Relaxed structures: Fm-3m ScS(100) on C2/m Sb2AsS2(20-1)

7 cells of ScS(100) on 2 of Sb2AsS2(20-1), with [01-3] along [010]; the film is strained by +0.0% and −4.9% in the plane and +0.8% along its normal. The learned potential PET-MAD placed the film on the substrate, for up to three pairs of terminations. DFT then relaxed up to 6 Å on each side of the interface, with the rest of the substrate held and the rest of the film rigid, and the same atoms of each slab alone.

The interface (20 As, 75 S, 40 Sb and 35 Sc atoms), relaxed in r2SCAN+rVV10:
170
Lattice="-7.8869 0 0 -1.9717 -11.4368 0 0 0 51.2" pbc="T T F"
Sb -7.893 -8.2 6.617
Sb -3.95 -8.2 6.617
S -5.915 -11.092 6.796
S -1.972 -11.092 6.796
As -5.921 -6.39 6.815
As -1.978 -6.39 6.815
Sb -5.914 -1.645 6.813
Sb -1.971 -1.645 6.813
S -7.887 -3.494 7.055
S -3.943 -3.494 7.055
S -7.886 -8.929 8.97
S -3.943 -8.929 8.97
Sb -5.916 -10.781 9.208
Sb -1.972 -10.781 9.208
As -5.921 -6.025 9.21
As -1.978 -6.025 9.21
S -5.912 -1.34 9.233
S -1.968 -1.34 9.233
Sb -7.892 -4.206 9.436
Sb -3.949 -4.206 9.436
Sb -5.915 -8.101 11.99
Sb -1.972 -8.101 11.99
S -7.887 -10.997 12.229
S -3.944 -10.997 12.229
As -7.887 -6.279 12.24
As -3.944 -6.279 12.24
Sb -7.887 -1.567 12.247
Sb -3.944 -1.567 12.247
S -5.915 -3.412 12.507
S -1.972 -3.412 12.507
S -5.915 -8.813 14.389
S -1.972 -8.813 14.389
Sb -7.887 -10.658 14.649
Sb -3.944 -10.658 14.649
As -7.887 -5.946 14.656
As -3.944 -5.946 14.656
S -7.887 -1.228 14.667
S -3.944 -1.228 14.667
Sb -5.915 -4.123 14.906
Sb -1.972 -4.123 14.906
Sb -7.887 -7.989 17.424
Sb -3.944 -7.989 17.424
S -5.915 -10.884 17.664
S -1.972 -10.884 17.664
As -5.915 -6.167 17.675
As -1.972 -6.167 17.675
Sb -5.915 -1.454 17.681
Sb -1.972 -1.454 17.681
S -7.887 -3.299 17.941
S -3.944 -3.299 17.941
S -7.887 -8.7 19.824
S -3.944 -8.7 19.824
Sb -5.915 -10.545 20.084
Sb -1.972 -10.545 20.084
As -5.915 -5.833 20.09
As -1.972 -5.833 20.09
S -5.915 -1.115 20.101
S -1.972 -1.115 20.101
Sb -7.887 -4.011 20.341
Sb -3.944 -4.011 20.341
Sb -5.915 -7.876 22.858
Sb -1.972 -7.876 22.858
S -7.887 -10.772 23.098
S -3.944 -10.772 23.098
As -7.887 -6.054 23.109
As -3.944 -6.054 23.109
Sb -7.887 -1.342 23.116
Sb -3.943 -1.342 23.116
S -5.915 -3.187 23.376
S -1.972 -3.187 23.376
S -5.915 -8.588 25.258
S -1.972 -8.588 25.258
Sb -7.887 -10.433 25.518
Sb -3.944 -10.433 25.518
As -7.887 -5.721 25.525
As -3.944 -5.721 25.525
S -7.887 -1.003 25.536
S -3.944 -1.003 25.536
Sb -5.915 -3.898 25.775
Sb -1.972 -3.898 25.775
Sb -7.93 -7.73 28.309
Sb -5.873 -1.286 28.368
S -5.823 -10.558 28.47
S -2.042 -10.607 28.475
Sb -3.928 -7.703 28.529
Sb -1.929 -0.986 28.461
As -5.955 -5.945 28.617
As -1.977 -5.891 28.687
S -4.024 -3.081 28.728
S -7.842 -3 28.666
S -7.889 -8.514 30.717
S -5.858 -0.9 30.784
Sb -5.917 -10.458 30.925
Sb -1.865 -10.313 30.96
As -6.06 -5.543 31.016
S -1.995 -0.919 30.953
S -3.848 -8.526 31.102
As -1.963 -5.316 31.119
Sb -4.089 -3.706 31.116
Sb -7.884 -3.502 31.075
S -2.867 -10.932 34.041
S -5.965 -9.276 34.018
Sc -3.571 -8.438 33.967
S -9.038 -7.667 33.968
S -4.249 -5.994 34.002
S -2.523 -2.745 34.041
S -5.655 -1.104 33.987
Sc -6.634 -6.829 34.132
Sc -1.849 -5.244 34.124
S -7.323 -4.391 34.064
Sc -8.365 -10.101 34.201
Sc -4.92 -3.523 34.214
Sc -8.032 -1.947 34.189
Sc -3.263 -0.299 34.209
Sc -2.845 -10.921 36.64
Sc -5.95 -9.284 36.632
Sc -9.039 -7.651 36.606
Sc -4.256 -6.01 36.617
Sc -2.554 -2.747 36.64
Sc -5.659 -1.11 36.622
S -8.343 -10.098 36.724
S -3.551 -8.464 36.653
S -6.647 -6.834 36.703
S -1.856 -5.202 36.704
Sc -7.345 -4.383 36.654
S -4.95 -3.563 36.739
S -8.048 -1.931 36.729
S -3.268 -0.295 36.73
S -2.843 -10.916 39.313
Sc -8.336 -10.099 39.313
S -5.942 -9.282 39.313
Sc -3.547 -8.465 39.313
S -9.04 -7.648 39.313
Sc -6.646 -6.831 39.313
S -4.251 -6.014 39.313
Sc -1.857 -5.197 39.313
S -7.35 -4.381 39.313
Sc -4.956 -3.564 39.313
S -2.561 -2.747 39.313
Sc -8.054 -1.93 39.313
S -5.66 -1.113 39.313
Sc -3.265 -0.296 39.313
S -8.339 -10.107 41.862
S -3.55 -8.473 41.862
S -6.649 -6.839 41.862
S -1.86 -5.205 41.862
S -4.959 -3.571 41.862
S -8.057 -1.938 41.862
S -3.269 -0.304 41.862
Sc -2.845 -10.924 41.973
Sc -5.943 -9.29 41.973
Sc -9.042 -7.656 41.973
Sc -4.253 -6.022 41.973
Sc -7.352 -4.388 41.973
Sc -2.563 -2.754 41.973
Sc -5.662 -1.121 41.973
Sc -8.34 -10.107 44.33
Sc -3.552 -8.473 44.33
Sc -6.65 -6.839 44.33
Sc -1.862 -5.205 44.33
Sc -4.96 -3.571 44.33
Sc -8.059 -1.938 44.33
Sc -3.27 -0.304 44.33
S -2.848 -10.924 44.683
S -5.946 -9.29 44.683
S -9.045 -7.656 44.683
S -4.256 -6.022 44.683
S -7.355 -4.389 44.683
S -2.566 -2.755 44.683
S -5.665 -1.121 44.683

The strained slab of Fm-3m ScS(100) alone (35 S and 35 Sc atoms), relaxed in r2SCAN+rVV10:
70
Lattice="-7.8869 0 0 -1.9717 -11.4368 0 0 0 24" pbc="T T F"
S -2.846 -10.911 6.564
S -5.945 -9.278 6.564
S -9.043 -7.644 6.564
S -4.255 -6.01 6.564
S -7.353 -4.376 6.564
S -2.565 -2.742 6.564
S -5.663 -1.108 6.564
Sc -8.339 -10.095 6.952
Sc -3.551 -8.461 6.952
Sc -6.649 -6.827 6.952
Sc -1.861 -5.193 6.952
Sc -4.959 -3.559 6.952
Sc -8.057 -1.925 6.952
Sc -3.269 -0.292 6.952
Sc -2.846 -10.911 9.251
Sc -5.944 -9.277 9.251
Sc -9.043 -7.643 9.251
Sc -4.254 -6.01 9.251
Sc -7.353 -4.376 9.251
Sc -2.564 -2.742 9.251
Sc -5.663 -1.108 9.251
S -8.338 -10.094 9.44
S -3.55 -8.46 9.44
S -6.648 -6.826 9.44
S -1.86 -5.192 9.44
S -4.958 -3.559 9.44
S -8.057 -1.925 9.44
S -3.268 -0.291 9.44
S -2.845 -10.908 12.004
Sc -8.338 -10.092 12.004
S -5.944 -9.275 12.004
Sc -3.55 -8.458 12.004
S -9.042 -7.641 12.004
Sc -6.648 -6.824 12.004
S -4.254 -6.007 12.004
Sc -1.86 -5.19 12.004
S -7.352 -4.373 12.004
Sc -4.958 -3.556 12.004
S -2.564 -2.739 12.004
Sc -8.056 -1.922 12.004
S -5.662 -1.105 12.004
Sc -3.268 -0.289 12.004
S -8.341 -10.099 14.554
S -3.553 -8.465 14.554
S -6.651 -6.832 14.554
S -1.863 -5.198 14.554
S -4.961 -3.564 14.554
S -8.06 -1.93 14.554
S -3.271 -0.296 14.554
Sc -2.848 -10.916 14.664
Sc -5.946 -9.282 14.664
Sc -9.044 -7.648 14.664
Sc -4.256 -6.015 14.664
Sc -7.354 -4.381 14.664
Sc -2.566 -2.747 14.664
Sc -5.664 -1.113 14.664
Sc -8.343 -10.099 17.021
Sc -3.554 -8.465 17.021
Sc -6.653 -6.832 17.021
Sc -1.864 -5.198 17.021
Sc -4.963 -3.564 17.021
Sc -8.061 -1.93 17.021
Sc -3.272 -0.296 17.021
S -2.85 -10.917 17.374
S -5.949 -9.283 17.374
S -9.047 -7.649 17.374
S -4.259 -6.015 17.374
S -7.357 -4.381 17.374
S -2.569 -2.747 17.374
S -5.667 -1.113 17.374
